Relaxed structures from a DFT study of a vacancy of Si next to interstitial O in Si3N4 (P63/m)

They can include metastable forms, forms that only their symmetry keeps from distorting, and reference structures, such as a clean host or a free molecule. Many lattices were held, and may come from another functional. Learned potentials proposed many of the starting structures, and made any amorphous part.

A supercell with the defect (48 N, 1 O and 35 Si atoms, charge -3, net moment 1 μB), relaxed in r2SCAN:
84
Lattice="3.8027 -6.5865 -5.8122 3.8027 6.5865 -5.8122 7.6055 0 5.8122" pbc="T T T"
N 9.998 -0.213 -9.435
Si 9.994 -1.18 -7.985
O 6.637 -0.101 -7.978
N 5.373 0.356 -7.985
Si 7.376 2.678 -7.993
Si 7.767 -2.68 -6.525
N 9.988 -0.214 -6.535
Si 5.185 1.194 -6.469
Si 9.812 1.507 -6.541
N 6.581 2.228 -6.508
N 6.226 -2.202 -6.385
N 5.151 -4.667 -5.074
Si 3.597 -3.898 -5.111
N 3.783 -2.193 -5.056
N 8.664 -2.207 -5.064
N 11.412 -2.204 -5.144
Si 5.408 -1.573 -5.147
Si 10.04 -1.179 -5.07
N 5.238 0.189 -5.077
N 12.806 0.198 -5.098
N 8.983 1.979 -5.088
Si 7.401 2.695 -5.07
N 4.879 4.375 -5.099
N 7.617 4.404 -5.056
Si 6.224 5.434 -5.088
Si 13.026 -1.562 -5.037
N 13.85 -2.182 -3.8
N 2.768 -4.357 -3.657
Si 12.795 1.187 -3.694
Si 6.002 -5.076 -3.633
N 7.592 -4.388 -3.637
Si 7.777 -2.651 -3.647
N 6.186 -1.982 -3.607
N 2.396 -0.2 -3.637
N 9.989 -0.198 -3.634
Si 5.21 1.122 -3.622
Si 9.812 1.506 -3.633
N 3.85 2.149 -3.623
N 6.616 2.153 -3.624
N 11.399 2.203 -3.638
Si 3.97 3.901 -3.638
N 10.035 4.625 -3.633
N 5.166 -4.614 -2.176
Si 11.227 -3.838 -2.187
N 3.788 -2.192 -2.153
N 11.299 -2.221 -2.196
N 8.522 -2.111 -2.181
Si 5.388 -1.537 -2.172
Si 10.046 -1.209 -2.184
Si 2.415 -1.136 -2.178
N 5.252 0.183 -2.165
N 8.99 1.981 -2.181
Si 7.4 2.679 -2.171
N 4.836 4.361 -2.175
N 7.604 4.393 -2.193
Si 9.19 5.082 -2.184
N 10.034 4.653 -0.769
Si 9 -5.437 -0.735
N 7.602 -4.395 -0.728
N 10.4 -4.443 -0.731
Si 7.798 -2.668 -0.738
N 6.201 -1.995 -0.703
N 2.405 -0.194 -0.721
N 9.99 -0.202 -0.733
Si 5.204 1.143 -0.727
Si 9.808 1.506 -0.72
Si 2.223 1.567 -0.732
N 6.614 2.149 -0.727
N 3.843 2.156 -0.73
N 11.395 2.205 -0.721
Si 11.601 3.937 -0.707
N 8.606 -2.162 0.72
Si 5.395 -1.514 0.737
Si 10.034 -1.15 0.717
N 5.221 0.201 0.729
N 8.968 1.93 0.72
Si 7.404 2.676 0.738
Si 7.816 -2.663 2.181
Si 5.188 1.175 2.172
Si 9.833 1.559 2.189
N 6.606 2.134 2.17
N 8.62 -2.169 3.633
N 5.185 0.214 3.616
N 8.964 1.913 3.632

A supercell with the defect (48 N, 1 O and 35 Si atoms, charge -3, net moment 1 μB), relaxed in HSE06:
84
Lattice="3.8027 -6.5865 -5.8122 3.8027 6.5865 -5.8122 7.6055 0 5.8122" pbc="T T T"
N 9.998 -0.213 -9.435
Si 9.996 -1.18 -7.986
O 6.626 -0.088 -7.989
N 5.39 0.369 -7.986
Si 7.375 2.681 -7.993
Si 7.772 -2.684 -6.52
N 9.989 -0.214 -6.535
Si 5.183 1.199 -6.461
Si 9.811 1.507 -6.54
N 6.582 2.226 -6.507
N 6.232 -2.21 -6.373
N 5.151 -4.666 -5.073
Si 3.596 -3.897 -5.114
N 3.782 -2.193 -5.054
N 8.668 -2.208 -5.061
N 11.413 -2.205 -5.149
Si 5.409 -1.577 -5.143
Si 10.043 -1.179 -5.069
N 5.236 0.187 -5.075
N 12.804 0.196 -5.098
N 8.982 1.978 -5.086
Si 7.401 2.696 -5.069
N 4.883 4.374 -5.099
N 7.618 4.405 -5.055
Si 6.226 5.437 -5.09
Si 13.028 -1.567 -5.043
N 13.858 -2.191 -3.814
N 2.767 -4.356 -3.659
Si 12.792 1.193 -3.701
Si 6.001 -5.075 -3.633
N 7.59 -4.389 -3.636
Si 7.775 -2.653 -3.648
N 6.186 -1.982 -3.604
N 2.395 -0.198 -3.638
N 9.99 -0.198 -3.634
Si 5.21 1.118 -3.619
Si 9.81 1.506 -3.632
N 3.854 2.146 -3.622
N 6.616 2.151 -3.623
N 11.397 2.205 -3.637
Si 3.976 3.897 -3.64
N 10.036 4.624 -3.634
N 5.164 -4.614 -2.174
Si 11.223 -3.839 -2.188
N 3.786 -2.191 -2.151
N 11.29 -2.224 -2.196
N 8.516 -2.113 -2.181
Si 5.387 -1.539 -2.17
Si 10.04 -1.214 -2.185
Si 2.414 -1.133 -2.179
N 5.252 0.18 -2.163
N 8.989 1.98 -2.18
Si 7.399 2.679 -2.171
N 4.838 4.361 -2.174
N 7.605 4.392 -2.196
Si 9.19 5.08 -2.187
N 10.035 4.653 -0.773
Si 8.998 -5.439 -0.735
N 7.601 -4.397 -0.727
N 10.398 -4.445 -0.731
Si 7.797 -2.67 -0.737
N 6.2 -1.997 -0.703
N 2.405 -0.191 -0.722
N 9.99 -0.203 -0.735
Si 5.205 1.141 -0.726
Si 9.807 1.505 -0.719
Si 2.224 1.573 -0.732
N 6.614 2.149 -0.727
N 3.846 2.154 -0.729
N 11.394 2.206 -0.72
Si 11.601 3.937 -0.705
N 8.606 -2.163 0.72
Si 5.395 -1.515 0.737
Si 10.034 -1.149 0.717
N 5.22 0.2 0.73
N 8.967 1.929 0.72
Si 7.403 2.676 0.738
Si 7.817 -2.662 2.182
Si 5.186 1.174 2.172
Si 9.834 1.563 2.189
N 6.605 2.132 2.169
N 8.621 -2.17 3.634
N 5.185 0.213 3.616
N 8.965 1.916 3.632

A supercell with the defect (48 N, 1 O and 35 Si atoms, charge -3, net moment 1 μB), relaxed in PBEsol:
84
Lattice="3.8027 -6.5865 -5.8122 3.8027 6.5865 -5.8122 7.6055 0 5.8122" pbc="T T T"
N 6.552 2.224 -9.467
N 10.008 -0.198 -9.433
Si 10.005 -1.165 -7.985
O 6.636 -0.131 -7.973
N 5.368 0.316 -7.985
Si 7.358 2.674 -7.992
Si 7.778 -2.681 -6.53
N 9.995 -0.197 -6.536
Si 5.173 1.172 -6.475
Si 9.809 1.526 -6.541
N 6.562 2.221 -6.51
N 6.204 -2.258 -6.405
N 11.409 -2.201 -5.152
Si 5.411 -1.595 -5.151
N 5.135 -4.664 -5.069
Si 3.578 -3.896 -5.108
N 8.668 -2.193 -5.073
Si 10.048 -1.161 -5.074
N 5.241 0.166 -5.08
N 12.811 0.18 -5.099
N 8.975 1.993 -5.089
Si 7.383 2.697 -5.072
N 4.886 4.387 -5.092
N 7.616 4.406 -5.057
Si 6.235 5.454 -5.089
N 3.78 -2.192 -5.048
Si 13.031 -1.581 -5.035
N 13.832 -2.231 -3.781
Si 7.793 -2.653 -3.65
Si 12.784 1.164 -3.688
Si 5.996 -5.059 -3.631
N 7.594 -4.387 -3.638
N 6.194 -1.999 -3.612
N 2.404 -0.177 -3.636
N 9.994 -0.183 -3.635
Si 5.206 1.102 -3.624
Si 9.806 1.525 -3.634
N 3.859 2.149 -3.625
N 6.605 2.146 -3.625
N 11.4 2.202 -3.637
Si 3.983 3.901 -3.636
N 10.046 4.61 -3.631
N 5.159 -4.599 -2.174
Si 11.222 -3.825 -2.187
N 11.337 -2.197 -2.196
N 8.545 -2.108 -2.185
Si 5.392 -1.559 -2.172
Si 10.063 -1.192 -2.185
Si 2.426 -1.115 -2.176
N 5.254 0.164 -2.166
N 8.981 1.994 -2.182
Si 7.384 2.683 -2.172
N 4.847 4.368 -2.175
N 7.604 4.395 -2.196
Si 9.198 5.066 -2.184
N 3.785 -2.194 -2.15
N 10.041 4.642 -0.763
Si 8.996 -5.448 -0.734
N 7.607 -4.396 -0.727
N 10.386 -4.431 -0.736
Si 7.82 -2.671 -0.738
N 6.213 -2.011 -0.705
N 2.415 -0.17 -0.719
N 9.997 -0.189 -0.735
Si 5.2 1.126 -0.728
Si 9.802 1.522 -0.721
Si 2.219 1.601 -0.73
N 6.602 2.146 -0.727
N 3.851 2.157 -0.731
N 11.395 2.205 -0.72
Si 11.617 3.935 -0.704
N 8.62 -2.155 0.721
Si 5.404 -1.531 0.738
Si 10.042 -1.132 0.722
N 5.226 0.188 0.732
N 8.953 1.934 0.718
Si 7.386 2.681 0.737
Si 7.837 -2.666 2.184
Si 5.182 1.165 2.174
Si 9.83 1.59 2.187
N 6.59 2.149 2.176
N 8.634 -2.162 3.637
N 5.187 0.202 3.616
N 8.949 1.913 3.632

A supercell with the defect (48 N, 1 O and 35 Si atoms, charge -3, net moment 1 μB), relaxed in RPBE:
84
Lattice="3.8027 -6.5865 -5.8122 3.8027 6.5865 -5.8122 7.6055 0 5.8122" pbc="T T T"
N 6.553 2.229 -9.467
N 10.002 -0.2 -9.432
Si 10.001 -1.169 -7.985
O 6.655 -0.12 -7.98
N 5.364 0.311 -7.986
Si 7.36 2.678 -7.992
Si 7.771 -2.68 -6.53
N 9.989 -0.199 -6.537
Si 5.178 1.172 -6.477
Si 9.809 1.523 -6.541
N 6.564 2.225 -6.51
N 6.2 -2.248 -6.416
N 11.409 -2.201 -5.151
Si 5.413 -1.593 -5.154
N 5.133 -4.67 -5.069
Si 3.58 -3.895 -5.108
N 8.662 -2.191 -5.073
Si 10.044 -1.163 -5.074
N 5.248 0.168 -5.082
N 12.817 0.181 -5.096
N 8.974 1.987 -5.089
Si 7.386 2.696 -5.072
N 4.88 4.389 -5.091
N 7.615 4.406 -5.056
Si 6.23 5.452 -5.089
N 3.781 -2.191 -5.049
Si 13.032 -1.58 -5.031
N 13.826 -2.224 -3.77
Si 12.788 1.166 -3.686
Si 5.996 -5.062 -3.631
N 7.594 -4.388 -3.637
Si 7.791 -2.651 -3.65
N 6.194 -1.995 -3.613
N 2.399 -0.18 -3.637
N 9.991 -0.187 -3.635
Si 5.208 1.104 -3.626
Si 9.806 1.52 -3.634
N 3.858 2.147 -3.626
N 6.609 2.143 -3.625
N 11.4 2.2 -3.636
Si 3.976 3.901 -3.636
N 10.046 4.614 -3.63
N 5.159 -4.6 -2.174
Si 11.222 -3.823 -2.187
N 3.785 -2.191 -2.15
N 11.342 -2.196 -2.197
N 8.541 -2.104 -2.185
Si 5.393 -1.555 -2.173
Si 10.063 -1.197 -2.186
Si 2.422 -1.116 -2.176
N 5.259 0.167 -2.167
N 8.981 1.989 -2.182
Si 7.386 2.68 -2.172
N 4.844 4.365 -2.176
N 7.604 4.394 -2.195
Si 9.198 5.068 -2.182
N 10.042 4.645 -0.761
Si 9 -5.448 -0.732
N 7.608 -4.396 -0.727
N 10.389 -4.433 -0.735
Si 7.818 -2.669 -0.738
N 6.212 -2.007 -0.705
N 2.409 -0.174 -0.719
N 9.996 -0.192 -0.736
Si 5.201 1.128 -0.728
Si 9.802 1.518 -0.722
Si 2.217 1.596 -0.73
N 6.606 2.143 -0.727
N 3.848 2.156 -0.73
N 11.396 2.203 -0.722
Si 11.615 3.935 -0.704
N 8.615 -2.152 0.721
Si 5.403 -1.528 0.738
Si 10.04 -1.134 0.721
N 5.23 0.19 0.732
N 8.952 1.929 0.717
Si 7.389 2.68 0.737
Si 7.834 -2.666 2.184
Si 5.184 1.166 2.175
Si 9.828 1.585 2.187
N 6.594 2.146 2.176
N 8.629 -2.16 3.637
N 5.192 0.203 3.618
N 8.946 1.908 3.632
